Relaxed point defects in Ba3Al2P4 (Pnma)

Each is one defect in a periodic cell, named by the atoms that it adds and removes. Nearby atoms may have rearranged, and its site needn't be the most stable one. Unless it was free, the lattice is the bulk crystal's, which may come from another functional.

One interstitial Ba atom (Al16Ba25P32, charge +2), loosely relaxed in r2SCAN:
73
Lattice="7.305 11.5999 0 7.305 -11.5999 0 7.305 0 -11.647" pbc="T T T"
Al 15.008 -10.126 -11.365
Al 15.1 1.498 -11.383
Al 15.064 -7.205 -11.276
P 12.533 -2.895 -11.331
P 19.743 -2.932 -11.289
Al 15.004 4.355 -11.324
P 15.676 -0.609 -10.378
P 8.542 -0.539 -10.365
Ba 12.328 0.042 -10.401
P 15.823 -5.157 -10.345
P 15.634 6.425 -10.321
Ba 11.855 5.425 -10.242
Ba 11.509 -6.738 -10.057
Ba 18.796 0.965 -10.061
P 13.734 2.862 -9.875
P 14.15 -8.706 -9.665
Ba 10.288 2.202 -9.296
Ba 10.193 -2.919 -8.974
Ba 17.508 -2.825 -8.926
Ba 13.871 8.722 -8.474
Ba 13.88 -2.955 -8.419
P 17.543 2.914 -7.854
Ba 15.014 -6.54 -7.453
Ba 15.102 0.953 -7.46
Ba 15.097 4.887 -7.475
Ba 7.584 0.802 -7.333
P 12.007 -5.163 -7.208
P 11.904 -0.524 -7.223
P 11.99 10.993 -7.176
P 11.991 6.461 -7.132
P 9.653 2.961 -6.578
Al 11.291 -10.11 -6.273
Al 11.3 -7.241 -6.291
P 8.724 -2.931 -6.177
P 16.02 -2.833 -6.129
Al 11.307 4.485 -6.001
Al 11.28 1.407 -5.946
P 5.783 2.934 -5.566
Al 10.516 -4.397 -5.463
P 13.105 2.928 -5.549
Al 10.533 -1.529 -5.416
Al 10.545 7.39 -5.36
Al 10.514 10.238 -5.417
P 9.742 -10.885 -4.586
P 9.746 -6.466 -4.614
P 9.954 0.422 -4.253
Ba 6.608 -4.948 -4.198
Ba 14.161 -4.855 -4.188
Ba 6.87 -0.992 -4.215
Ba 13.969 -0.858 -4.206
P 10.017 5.424 -4.22
P 11.674 -3 -3.96
P 4.333 -2.743 -3.873
Ba 8.176 2.931 -3.432
Ba 7.981 -8.657 -3.218
Ba 4.466 2.868 -2.725
Ba 11.677 2.928 -2.638
P 8.049 -3.042 -2.032
P 7.978 8.788 -1.952
Ba 10.416 -5.027 -1.783
Ba 3.011 -0.759 -1.761
Ba 10.501 -1.062 -1.57
P 6.411 0.582 -1.511
Ba 10.473 6.873 -1.508
P 6.258 5.205 -1.412
P 6.17 -6.455 -1.265
P 13.46 0.642 -1.295
Al 7.075 -1.54 -0.589
P 9.502 -8.611 -0.515
Al 6.94 7.288 -0.468
Al 6.975 -4.403 -0.409
P 9.513 2.971 -0.365
Al 6.924 10.179 -0.371

One interstitial Al atom (Al17Ba24P32, charge +3), loosely relaxed in r2SCAN:
73
Lattice="7.305 11.5999 0 7.305 -11.5999 0 7.305 0 -11.647" pbc="T T T"
Al 14.774 -10.197 -11.545
Al 14.979 -7.158 -11.289
P 12.385 -2.884 -11.302
P 19.716 -2.84 -11.269
Al 15.12 1.483 -11.244
Al 15.077 4.374 -11.225
P 15.722 -5.17 -10.326
P 15.693 -0.636 -10.31
P 8.594 -0.287 -10.256
P 15.737 6.469 -10.304
Ba 11.64 4.912 -10.067
Ba 11.495 -6.684 -9.993
Ba 12.008 0.586 -10.008
Ba 18.751 0.871 -9.979
P 14.046 -8.76 -9.727
Al 9.018 2.191 -9.723
P 14.018 2.909 -9.695
Ba 17.532 -2.913 -8.923
Ba 10.226 -2.847 -8.929
Ba 13.909 -2.979 -8.519
Ba 13.886 8.677 -8.473
P 10.305 2.742 -7.905
P 17.642 2.898 -7.759
Ba 15.238 0.884 -7.411
Ba 7.854 4.895 -7.394
Ba 15.209 4.9 -7.446
P 12.047 6.422 -7.173
P 12.06 -5.152 -7.106
P 12.133 -0.743 -7.068
Ba 7.743 0.716 -7.105
P 12.03 10.932 -7.103
Al 11.384 4.374 -6.263
Al 11.384 -10.155 -6.207
Al 11.386 -7.245 -6.215
Al 11.387 1.316 -6.248
P 8.724 -2.876 -6.122
P 16.032 -2.932 -6.123
P 13.112 2.871 -5.612
P 5.886 2.903 -5.484
Al 10.531 -4.349 -5.388
Al 10.542 -1.475 -5.373
Al 10.522 7.221 -5.429
Al 10.52 10.122 -5.383
P 9.813 5.095 -4.606
P 9.863 -10.96 -4.484
P 9.847 -6.451 -4.495
P 9.84 0.649 -4.536
Ba 14.08 -0.963 -4.252
Ba 6.754 -4.894 -4.203
Ba 14.017 -4.898 -4.161
Ba 6.686 -0.962 -4.101
P 11.59 8.642 -3.87
P 11.602 -2.908 -3.83
Ba 7.984 -8.681 -3.251
Ba 8.005 2.895 -3.066
Ba 11.616 2.928 -2.789
Ba 4.374 2.901 -2.715
P 7.947 -2.938 -1.928
P 7.999 8.752 -1.865
Ba 10.42 -4.876 -1.61
Ba 3.141 -0.895 -1.613
Ba 10.309 -0.885 -1.639
Ba 10.384 6.682 -1.612
P 13.33 0.595 -1.438
P 6.155 -6.46 -1.311
P 6.273 0.652 -1.309
P 6.216 5.18 -1.276
Al 6.788 10.163 -0.485
Al 6.861 -4.356 -0.391
Al 6.907 -1.469 -0.403
Al 6.905 7.273 -0.359
P 2.137 2.874 -0.316
P 9.588 2.941 -0.313

One interstitial Al atom (Al17Ba24P32, charge +2, atomic moments summing to 0.3 μB), loosely relaxed in r2SCAN:
73
Lattice="7.305 11.5999 0 7.305 -11.5999 0 7.305 0 -11.647" pbc="T T T"
Al 14.95 -10.317 -11.308
Al 14.949 -7.131 -11.3
P 19.67 -2.971 -11.32
P 12.367 -2.875 -11.315
Al 15.07 1.442 -11.231
Al 15.066 4.317 -11.235
P 8.395 -0.711 -10.362
P 15.696 -5.138 -10.346
P 15.72 -0.661 -10.333
P 15.713 6.422 -10.336
Ba 11.479 -6.715 -9.994
Ba 11.745 0.703 -10.042
Ba 18.788 0.867 -9.995
Ba 11.744 5.058 -10.034
P 14.063 -8.724 -9.672
P 13.975 2.881 -9.69
Al 9.076 2.846 -9.622
Ba 10.234 -2.931 -8.928
Ba 17.537 -2.911 -8.925
Ba 13.902 -2.94 -8.534
Ba 13.902 8.696 -8.543
P 10.377 2.893 -7.799
P 17.644 2.881 -7.783
Ba 15.21 0.89 -7.437
Ba 15.21 4.879 -7.43
Ba 7.889 0.731 -7.321
Ba 7.871 5.009 -7.317
P 12.056 -5.166 -7.12
P 12.089 -0.715 -7.109
P 12.102 6.488 -7.102
P 12.053 10.926 -7.122
Al 11.395 -10.171 -6.234
Al 11.4 -7.271 -6.234
Al 11.401 1.337 -6.22
Al 11.412 4.437 -6.215
P 8.723 -2.891 -6.141
P 16.029 -2.939 -6.137
P 13.126 2.879 -5.561
P 5.902 2.872 -5.502
Al 10.519 -4.371 -5.403
Al 10.534 -1.489 -5.39
Al 10.531 7.249 -5.39
Al 10.524 10.13 -5.402
P 9.847 -10.957 -4.512
P 9.844 -6.485 -4.518
P 9.849 0.633 -4.532
P 9.846 5.127 -4.535
Ba 6.751 -4.863 -4.214
Ba 14.008 -4.918 -4.16
Ba 14.054 -0.985 -4.208
Ba 6.689 -0.916 -4.158
P 4.288 -2.913 -3.855
P 11.596 -2.931 -3.86
Ba 7.977 -8.716 -3.163
Ba 8.019 2.887 -3.092
Ba 4.371 2.881 -2.737
Ba 11.644 2.883 -2.738
P 7.935 8.665 -1.963
P 7.943 -2.904 -1.95
Ba 10.38 -4.892 -1.633
Ba 3.061 -0.954 -1.63
Ba 10.375 -0.929 -1.632
Ba 10.371 6.696 -1.634
P 6.145 -6.442 -1.322
P 13.444 0.603 -1.324
P 6.212 0.656 -1.296
P 6.215 5.104 -1.301
Al 6.849 -4.321 -0.414
Al 6.886 -1.45 -0.415
Al 6.888 7.209 -0.424
Al 6.842 10.078 -0.429
P 2.193 2.89 -0.259
P 9.568 2.883 -0.314

P in place of one Ba atom (Al16Ba23P33, charge +1), relaxed in r2SCAN:
72
Lattice="7.305 11.5999 0 7.305 -11.5999 0 7.305 0 -11.647" pbc="T T T"
P 12.406 -3.012 -11.361
P 19.627 -2.971 -11.349
Al 14.906 1.333 -11.298
Al 15.03 4.427 -11.344
Al 15.002 -10.165 -11.221
Al 15.053 -7.266 -11.235
P 15.749 -5.166 -10.363
P 15.719 -0.682 -10.382
P 8.22 -0.672 -10.306
P 15.666 6.427 -10.315
Ba 11.524 5.108 -10.131
Ba 11.498 -6.681 -10.02
Ba 18.83 0.898 -10.002
P 13.979 -8.684 -9.674
P 13.686 2.738 -9.701
P 11.732 1.822 -9.445
Ba 10.311 -2.648 -8.991
Ba 17.531 -2.868 -8.933
Ba 13.896 -2.908 -8.576
Ba 13.897 8.704 -8.557
P 10.524 2.83 -7.91
P 17.559 2.881 -7.784
Ba 7.886 0.899 -7.493
Ba 7.876 4.904 -7.481
Ba 15.171 0.801 -7.433
Ba 15.21 4.923 -7.414
P 12.1 -5.165 -7.151
P 12.11 6.458 -7.157
P 12.035 10.939 -7.128
P 12.182 -0.685 -7.042
Al 11.378 -7.257 -6.268
Al 11.513 4.377 -6.265
Al 11.343 -10.17 -6.231
P 8.768 -2.898 -6.197
P 16.033 -2.935 -6.153
Al 11.488 1.367 -6.177
P 5.865 2.884 -5.54
P 13.223 2.889 -5.505
Al 10.551 -4.359 -5.45
Al 10.554 -1.457 -5.414
Al 10.542 7.229 -5.439
Al 10.52 10.13 -5.383
P 9.843 -6.461 -4.557
P 9.851 0.676 -4.574
P 9.868 5.064 -4.637
P 9.847 -10.977 -4.481
Ba 6.72 -0.963 -4.252
Ba 6.747 -4.898 -4.196
Ba 14.056 -4.88 -4.221
Ba 14.121 -0.947 -4.125
P 4.292 -2.93 -3.875
P 11.62 -2.911 -3.893
Ba 8.02 -8.713 -3.09
Ba 7.987 2.867 -3.148
Ba 4.366 2.843 -2.723
Ba 11.621 2.902 -2.689
P 7.954 -2.946 -1.977
P 7.986 8.71 -1.898
Ba 10.364 -4.901 -1.708
Ba 10.426 6.761 -1.663
Ba 10.34 -0.925 -1.645
P 6.264 0.579 -1.446
P 6.211 -6.513 -1.319
Ba 3.135 -0.753 -1.294
P 13.437 0.66 -1.292
P 6.17 5.139 -1.323
Al 6.895 -4.409 -0.444
Al 6.86 -1.502 -0.445
Al 6.87 7.259 -0.415
Al 6.795 10.135 -0.408
P 2.248 2.863 -0.297
P 9.394 2.871 -0.234

P in place of one Ba atom (Al16Ba23P33, charge -1), relaxed in r2SCAN:
72
Lattice="7.305 11.5999 0 7.305 -11.5999 0 7.305 0 -11.647" pbc="T T T"
Al 14.955 4.271 -11.46
Al 15.059 -10.14 -11.262
P 19.693 -2.863 -11.278
Al 14.791 1.23 -11.294
Al 15.097 -7.28 -11.24
P 12.354 -3.145 -11.2
P 15.813 6.313 -10.474
P 15.742 -5.19 -10.302
P 15.619 -0.741 -10.279
P 8.409 -0.637 -10.335
Ba 18.841 0.931 -10.094
Ba 11.696 -6.548 -10.027
Ba 11.545 4.931 -10.032
Ba 11.412 0.935 -9.946
P 14.017 2.881 -9.794
P 13.988 -8.708 -9.708
Ba 10.184 -2.934 -8.952
Ba 17.526 -2.892 -8.945
Ba 13.889 8.799 -8.5
Ba 13.846 -2.837 -8.416
P 17.617 2.96 -7.903
P 10.321 3.001 -7.743
Ba 15.215 0.947 -7.458
Ba 15.203 4.922 -7.521
Ba 7.872 0.975 -7.389
Ba 7.887 4.93 -7.381
P 12.127 6.552 -7.174
P 12.077 11.022 -7.192
P 12.078 -5.111 -7.115
P 11.938 -0.566 -6.989
Al 11.411 -10.066 -6.325
Al 11.386 -7.229 -6.286
Al 11.436 1.621 -6.213
Al 11.408 4.499 -6.244
P 8.724 -2.88 -6.089
P 16.055 -2.805 -6.14
P 5.894 2.959 -5.627
P 13.233 3.032 -5.536
Al 10.543 -4.362 -5.386
Al 10.581 7.369 -5.432
Al 10.567 10.253 -5.445
Al 10.502 -1.505 -5.283
P 9.875 -10.849 -4.593
P 9.85 -6.462 -4.562
P 9.91 5.304 -4.553
P 9.955 0.763 -4.41
Ba 6.718 -4.851 -4.205
Ba 14.02 -0.909 -4.192
Ba 6.804 6.549 -4.131
Ba 6.774 -0.73 -4.029
P 4.339 -2.766 -3.894
P 11.635 -2.95 -3.823
Ba 8.069 -8.671 -3.11
P 8.553 1.815 -3.004
Ba 11.516 3.076 -2.847
Ba 4.809 2.823 -2.726
P 7.922 -2.915 -1.887
P 7.914 8.704 -1.941
Ba 2.936 -0.795 -1.682
Ba 10.428 6.814 -1.687
Ba 10.361 -4.955 -1.644
Ba 10.339 -0.901 -1.578
P 6.241 -6.495 -1.317
P 13.512 0.686 -1.328
P 6.047 5.256 -1.256
P 5.776 0.377 -1.041
P 9.18 2.398 -0.844
Al 6.907 -4.432 -0.369
P 2.29 2.892 -0.355
Al 6.875 7.27 -0.383
Al 6.847 10.179 -0.408
Al 6.743 -1.604 -0.297

P in place of one Ba atom (Al16Ba23P33, charge -3), loosely relaxed in r2SCAN:
72
Lattice="7.305 11.5999 0 7.305 -11.5999 0 7.305 0 -11.647" pbc="T T T"
P 12.404 -3.003 -11.262
P 19.709 -2.797 -11.266
Al 15.066 -10.135 -11.243
Al 15.059 -7.269 -11.243
Al 15.004 1.445 -11.242
Al 15.004 4.353 -11.242
P 15.745 -5.188 -10.321
P 15.728 -0.656 -10.313
P 8.448 -0.619 -10.329
P 15.735 6.455 -10.316
Ba 18.804 0.934 -10.053
Ba 11.497 -6.742 -10.05
Ba 11.482 0.912 -9.993
Ba 11.469 4.883 -9.99
P 13.985 -8.705 -9.707
P 13.903 2.9 -9.698
Ba 10.235 -2.895 -8.928
Ba 17.534 -2.902 -8.935
Ba 13.927 -2.986 -8.472
Ba 13.924 8.777 -8.476
P 17.478 2.902 -7.819
P 10.345 2.901 -7.721
Ba 15.084 0.895 -7.461
Ba 15.082 4.91 -7.461
Ba 7.856 1.003 -7.272
Ba 7.853 4.803 -7.274
P 11.995 -5.126 -7.171
P 12.133 -0.695 -7.157
P 12.138 6.499 -7.159
P 11.998 10.929 -7.17
Al 11.195 -10.224 -6.315
Al 11.194 -7.172 -6.313
Al 11.43 1.406 -6.218
Al 11.435 4.399 -6.222
P 8.759 -2.88 -6.109
P 16.068 -2.909 -6.11
P 5.605 2.901 -5.928
P 13.185 2.9 -5.485
Al 10.525 -4.386 -5.399
Al 10.66 -1.549 -5.401
Al 10.658 7.353 -5.405
Al 10.53 10.188 -5.401
P 7.307 2.901 -4.605
P 9.758 -10.943 -4.531
P 9.751 -6.455 -4.533
P 10.059 0.49 -4.479
P 10.063 5.315 -4.481
Ba 6.731 -4.826 -4.175
Ba 14.039 -0.985 -4.174
Ba 6.933 -0.61 -4.041
Ba 6.944 6.398 -4.031
P 11.717 -3.057 -3.874
P 4.413 -2.743 -3.874
Ba 7.977 -8.696 -3.073
Ba 11.231 2.902 -2.863
Ba 4.781 2.898 -2.847
P 7.986 -2.897 -1.886
P 7.981 8.698 -1.893
Ba 10.397 -4.96 -1.638
Ba 10.467 -0.963 -1.632
Ba 3.085 -0.832 -1.637
Ba 10.476 6.773 -1.627
P 6.196 -6.485 -1.309
P 13.503 0.688 -1.311
P 6.05 0.55 -1.127
P 6.05 5.251 -1.122
Al 6.904 -4.402 -0.388
P 2.279 2.903 -0.363
Al 6.902 10.203 -0.395
Al 6.863 -1.493 -0.327
P 9.474 2.899 -0.268
Al 6.867 7.295 -0.327

P in place of one Ba atom (Al16Ba23P33, charge -5), loosely relaxed in r2SCAN:
72
Lattice="7.305 11.5999 0 7.305 -11.5999 0 7.305 0 -11.647" pbc="T T T"
Al 14.929 -10.091 -11.344
Al 15.055 -7.225 -11.34
P 12.224 -3.521 -11.342
P 19.694 -2.832 -11.35
Al 15.153 4.476 -11.3
Al 14.321 1.054 -10.991
P 15.695 -5.16 -10.382
P 15.974 -0.637 -10.414
P 8.267 -0.523 -10.328
P 12.617 -0.485 -10.341
P 15.716 6.622 -10.314
Ba 11.595 -6.46 -10.066
Ba 18.68 1.156 -10.082
Ba 11.174 2.124 -9.878
P 14.099 3.037 -9.803
P 13.995 -8.616 -9.743
Ba 17.59 -2.996 -8.985
Ba 10.408 -2.459 -8.994
Ba 13.889 -2.775 -8.676
Ba 13.936 8.74 -8.582
P 17.523 2.997 -7.712
Ba 15.009 0.91 -7.596
Ba 15.043 4.971 -7.583
Ba 15.144 -6.538 -7.496
Ba 7.696 0.952 -7.436
P 9.977 2.953 -7.26
P 12.039 11.03 -7.158
P 12.1 -5.041 -7.072
P 12.105 6.558 -7.06
P 12.117 -0.614 -6.826
Al 11.333 -10.075 -6.23
Al 11.357 -7.145 -6.23
P 8.782 -2.818 -6.158
P 16.051 -2.814 -6.181
Al 11.344 4.497 -6.188
Al 11.303 1.447 -6.052
P 13.128 2.984 -5.591
P 5.847 2.993 -5.534
Al 10.554 -4.279 -5.375
Al 10.563 7.366 -5.391
Al 10.552 10.216 -5.409
Al 10.558 -1.418 -5.25
P 9.867 -10.924 -4.491
P 9.841 -6.362 -4.501
P 9.806 5.316 -4.525
P 9.794 0.639 -4.366
Ba 6.766 -4.808 -4.206
Ba 14.073 -4.785 -4.209
Ba 6.789 -0.895 -4.224
Ba 14.091 -0.875 -4.164
P 4.312 -2.799 -3.844
P 11.592 -2.915 -3.735
Ba 8.038 -8.654 -3.344
Ba 8.111 3.008 -3.099
Ba 4.449 2.928 -2.704
Ba 11.703 2.989 -2.724
P 7.9 -2.893 -1.885
P 7.987 8.833 -1.922
Ba 10.316 -0.873 -1.567
P 6.435 0.7 -1.628
Ba 10.269 6.658 -1.627
P 6.368 -6.519 -1.519
Ba 10.443 -5.005 -1.396
P 13.386 0.702 -1.356
P 6.321 5.257 -1.411
Ba 3.285 -0.835 -1.322
P 9.391 -8.704 -0.598
Al 6.859 -4.461 -0.469
P 9.788 3.399 -0.444
Al 6.895 7.336 -0.402
Al 6.824 10.241 -0.43
Al 6.781 -1.442 -0.334

P in place of one Ba atom (Al16Ba23P33, charge -2, atomic moments summing to 0.4 μB), relaxed in r2SCAN:
72
Lattice="7.305 11.5999 0 7.305 -11.5999 0 7.305 0 -11.647" pbc="T T T"
P 12.39 -2.992 -11.278
P 19.702 -2.795 -11.268
Al 15.063 -10.136 -11.229
Al 15.048 -7.258 -11.243
Al 15.011 1.45 -11.246
Al 15.007 4.358 -11.238
P 15.74 -5.169 -10.337
P 15.72 -0.653 -10.317
P 8.447 -0.62 -10.324
P 15.73 6.457 -10.31
Ba 18.823 0.933 -10.07
Ba 11.506 -6.739 -10.05
Ba 11.492 0.915 -9.999
Ba 11.492 4.877 -9.999
P 13.99 -8.693 -9.683
P 13.908 2.898 -9.696
Ba 10.235 -2.896 -8.924
Ba 17.539 -2.889 -8.939
Ba 13.918 -2.961 -8.491
Ba 13.93 8.75 -8.492
P 17.53 2.898 -7.792
P 10.32 2.893 -7.721
Ba 15.092 0.911 -7.464
Ba 15.086 4.886 -7.465
Ba 7.935 4.917 -7.391
Ba 7.871 0.958 -7.312
P 12.03 -5.136 -7.153
P 12.13 -0.69 -7.157
P 12.117 6.479 -7.156
P 12.034 10.909 -7.169
Al 11.241 -10.255 -6.335
Al 11.204 -7.16 -6.285
Al 11.421 1.401 -6.22
Al 11.427 4.378 -6.228
P 8.76 -2.901 -6.111
P 16.062 -2.896 -6.122
P 5.655 2.914 -5.86
P 13.178 2.894 -5.483
Al 10.538 -4.382 -5.392
Al 10.647 -1.542 -5.408
Al 10.619 7.321 -5.418
Al 10.547 10.168 -5.403
P 9.835 -10.938 -4.524
P 9.776 -6.456 -4.512
P 10.024 0.496 -4.496
P 7.292 2.953 -4.517
P 9.968 5.262 -4.529
Ba 6.741 -4.844 -4.178
Ba 14.047 -0.968 -4.168
Ba 6.901 -0.692 -4.059
Ba 6.897 6.454 -4.045
P 11.707 -3.028 -3.869
P 4.388 -2.804 -3.875
Ba 7.974 -8.708 -3.069
Ba 11.244 2.893 -2.856
Ba 4.694 2.921 -2.717
P 7.977 -2.898 -1.899
P 7.981 8.706 -1.892
Ba 10.399 -4.932 -1.622
Ba 3.104 -0.86 -1.63
Ba 10.448 -0.946 -1.633
Ba 10.439 6.731 -1.633
P 6.188 -6.487 -1.31
P 13.502 0.695 -1.301
P 6.074 0.562 -1.159
P 6.061 5.262 -1.125
Al 6.885 -4.395 -0.404
P 2.268 2.911 -0.35
Al 6.898 10.207 -0.393
Al 6.861 -1.49 -0.34
P 9.479 2.909 -0.265
Al 6.867 7.306 -0.326

P in place of one Al atom (Al15Ba24P33, charge +1, atomic moments summing to 0.4 μB), loosely relaxed in r2SCAN:
72
Lattice="7.305 11.5999 0 7.305 -11.5999 0 7.305 0 -11.647" pbc="T T T"
Al 15.018 -7.214 -11.286
P 12.369 -2.897 -11.323
P 19.683 -2.882 -11.322
P 15.04 -10.16 -11.219
Al 15.036 1.458 -11.228
Al 15.031 4.358 -11.233
P 8.372 -0.559 -10.37
P 15.711 -5.173 -10.348
P 15.705 -0.648 -10.336
P 15.728 6.459 -10.348
Ba 11.512 -6.731 -10.029
Ba 11.597 0.879 -10.007
Ba 18.773 0.865 -10.001
Ba 11.513 4.885 -10.012
P 14.022 -8.822 -9.792
P 13.961 2.912 -9.69
Ba 10.234 -2.878 -8.941
Ba 17.539 -2.917 -8.934
Ba 13.889 -2.912 -8.536
Ba 13.874 8.693 -8.516
P 10.303 2.888 -7.77
P 17.633 2.905 -7.787
Ba 7.894 0.871 -7.384
Ba 15.189 0.929 -7.442
Ba 7.894 4.884 -7.439
Ba 15.19 4.896 -7.449
P 12.054 -5.145 -7.152
P 12.075 -0.643 -7.122
P 12.061 6.447 -7.139
P 12.061 10.948 -7.13
Al 11.384 -10.15 -6.244
Al 11.382 -7.239 -6.243
P 8.728 -2.869 -6.153
Al 11.388 1.452 -6.226
Al 11.385 4.35 -6.235
P 16.029 -2.895 -6.141
P 5.876 2.907 -5.502
P 13.188 2.899 -5.507
Al 10.532 -4.331 -5.425
Al 10.536 -1.433 -5.41
Al 10.528 7.248 -5.413
Al 10.533 10.151 -5.414
P 9.852 -10.945 -4.524
P 9.863 -6.429 -4.517
P 9.856 0.659 -4.504
P 9.835 5.149 -4.533
Ba 6.737 -4.888 -4.223
Ba 14.029 -4.899 -4.195
Ba 6.718 -0.893 -4.187
Ba 14.061 -0.899 -4.195
P 4.306 -2.901 -3.884
P 11.616 -2.882 -3.887
Ba 8.02 -8.662 -3.184
Ba 8 2.915 -3.101
Ba 4.331 2.896 -2.699
Ba 11.694 2.901 -2.727
P 7.944 -2.888 -1.942
P 7.951 8.709 -1.94
Ba 10.427 -4.846 -1.642
Ba 3.106 -0.9 -1.644
Ba 10.349 -0.895 -1.621
Ba 10.387 6.726 -1.64
P 6.187 -6.437 -1.319
P 6.19 0.664 -1.296
P 6.176 5.146 -1.292
P 13.567 0.715 -1.204
Al 6.868 -4.338 -0.411
Al 6.861 -1.439 -0.405
Al 6.875 7.242 -0.411
Al 6.855 10.127 -0.422
P 2.123 2.781 -0.294
P 9.534 2.905 -0.321

Ba in place of one P atom (Al16Ba25P31, charge +1), relaxed in r2SCAN:
72
Lattice="7.305 11.5999 0 7.305 -11.5999 0 7.305 0 -11.647" pbc="T T T"
Al 14.96 1.274 -11.626
Al 14.943 4.524 -11.632
Al 15.029 -10.118 -11.26
Al 15.027 -7.287 -11.263
P 12.348 -2.959 -11.265
P 19.654 -2.847 -11.265
Ba 17.52 2.922 -10.943
P 15.731 -0.675 -10.393
P 15.738 6.459 -10.394
P 15.608 -5.188 -10.32
P 8.31 -0.617 -10.324
Ba 11.61 0.927 -10.071
Ba 11.592 4.87 -10.075
P 14.246 2.898 -9.992
Ba 12.106 -6.142 -9.802
Ba 19.385 0.356 -9.815
P 13.881 -8.702 -9.724
Ba 17.49 -2.958 -8.933
Ba 10.185 -2.848 -8.937
Ba 13.907 -2.79 -8.499
Ba 13.902 8.584 -8.497
P 10.426 -8.699 -7.839
P 10.358 2.899 -7.84
Ba 15.246 0.943 -7.556
Ba 15.25 4.856 -7.557
Ba 7.944 0.907 -7.384
Ba 7.951 4.886 -7.374
P 12.024 -0.64 -7.153
P 12.034 6.432 -7.148
P 12.144 -5.058 -6.969
P 12.134 10.854 -6.987
Al 11.369 1.445 -6.264
Al 11.375 4.348 -6.262
Al 11.421 -10.183 -6.24
Al 11.425 -7.218 -6.238
P 8.714 -2.909 -6.132
P 16.022 -2.888 -6.132
P 5.888 2.893 -5.506
P 13.163 2.89 -5.507
Al 10.498 -4.33 -5.356
Al 10.505 -1.447 -5.406
Al 10.505 7.244 -5.405
Al 10.502 10.127 -5.359
P 9.805 -10.935 -4.577
P 9.797 -6.468 -4.578
P 9.824 0.668 -4.546
P 9.821 5.13 -4.546
Ba 6.66 -4.951 -4.235
Ba 14.017 -4.85 -4.209
Ba 6.715 -0.942 -4.214
Ba 13.969 -0.849 -4.235
P 4.265 -2.93 -3.844
P 11.569 -2.869 -3.842
Ba 7.975 -8.7 -3.127
Ba 7.961 2.901 -3.059
Ba 11.53 2.893 -2.88
Ba 4.312 2.901 -2.761
P 7.868 -2.94 -1.98
P 7.873 8.74 -1.975
Ba 2.989 -0.902 -1.657
Ba 10.302 -4.888 -1.649
Ba 10.3 -0.929 -1.606
Ba 10.311 6.735 -1.602
P 5.931 0.496 -1.392
P 5.924 5.307 -1.396
P 6.096 -6.511 -1.288
P 13.403 0.709 -1.287
Al 6.831 -4.38 -0.447
Al 6.798 -1.512 -0.436
Al 6.805 7.31 -0.435
Al 6.831 10.18 -0.446
P 2.217 2.899 -0.34

Ba in place of one P atom (Al16Ba25P31, charge +3), loosely relaxed in r2SCAN:
72
Lattice="7.305 11.5999 0 7.305 -11.5999 0 7.305 0 -11.647" pbc="T T T"
Al 15.106 -10.067 -11.252
P 12.399 -3.015 -11.282
P 19.616 -2.878 -11.298
Al 15.012 4.274 -11.252
Al 15.129 -7.17 -11.227
Ba 14.715 -0.517 -11.171
P 15.814 -5.069 -10.271
P 8.332 -0.611 -10.311
P 15.592 6.395 -10.296
Ba 11.667 -6.659 -10.092
Ba 11.365 1.013 -10.054
Ba 19.325 0.697 -9.991
Ba 11.671 4.942 -9.968
Al 16.366 2.104 -9.882
P 14.069 -8.63 -9.698
P 14.096 2.719 -9.677
Ba 10.222 -2.9 -9.018
Ba 17.644 -2.932 -8.729
Ba 13.95 8.659 -8.542
Ba 13.852 -3.107 -8.283
P 17.672 2.824 -7.927
P 10.376 2.97 -7.761
Ba 7.972 0.963 -7.465
Ba 7.928 4.889 -7.403
Ba 15.21 4.86 -7.446
P 12.063 -5.191 -7.172
P 12.113 -0.62 -7.214
Ba 15.102 0.91 -7.154
P 12.124 10.881 -7.059
P 12.1 6.519 -6.99
Al 11.392 -10.206 -6.294
Al 11.397 -7.267 -6.298
Al 11.455 1.487 -6.258
P 8.787 -2.897 -6.19
Al 11.403 4.39 -6.165
P 16.108 -2.9 -5.992
P 5.872 2.872 -5.586
Al 10.542 -4.376 -5.472
Al 10.589 -1.457 -5.484
P 13.21 2.952 -5.484
Al 10.561 7.209 -5.26
Al 10.572 10.225 -5.324
P 9.777 -10.872 -4.611
P 9.853 -6.476 -4.608
P 9.937 0.661 -4.562
Ba 6.876 -0.798 -4.482
P 9.842 5.115 -4.436
Ba 6.822 -4.837 -4.194
Ba 14.052 -0.96 -4.2
Ba 14.04 -4.989 -4.146
P 11.653 -2.95 -3.958
P 4.323 -2.804 -3.673
Ba 8.013 -8.62 -3.1
Ba 7.963 2.786 -3.007
Ba 4.342 2.873 -2.803
Ba 11.745 2.955 -2.685
P 7.954 -2.776 -1.917
P 7.88 8.623 -1.915
Al 5.676 -2.12 -1.764
Ba 10.664 -0.943 -1.848
Ba 2.624 -0.639 -1.68
P 5.649 0.283 -1.747
Ba 10.359 -4.931 -1.643
Ba 10.298 6.656 -1.504
P 13.643 0.638 -1.353
P 6.341 -6.375 -1.318
P 6.154 5.077 -1.276
Al 6.804 7.198 -0.377
Al 6.848 10.1 -0.391
Al 7.001 -4.317 -0.337
P 2.289 2.977 -0.331
P 9.691 3.06 -0.303
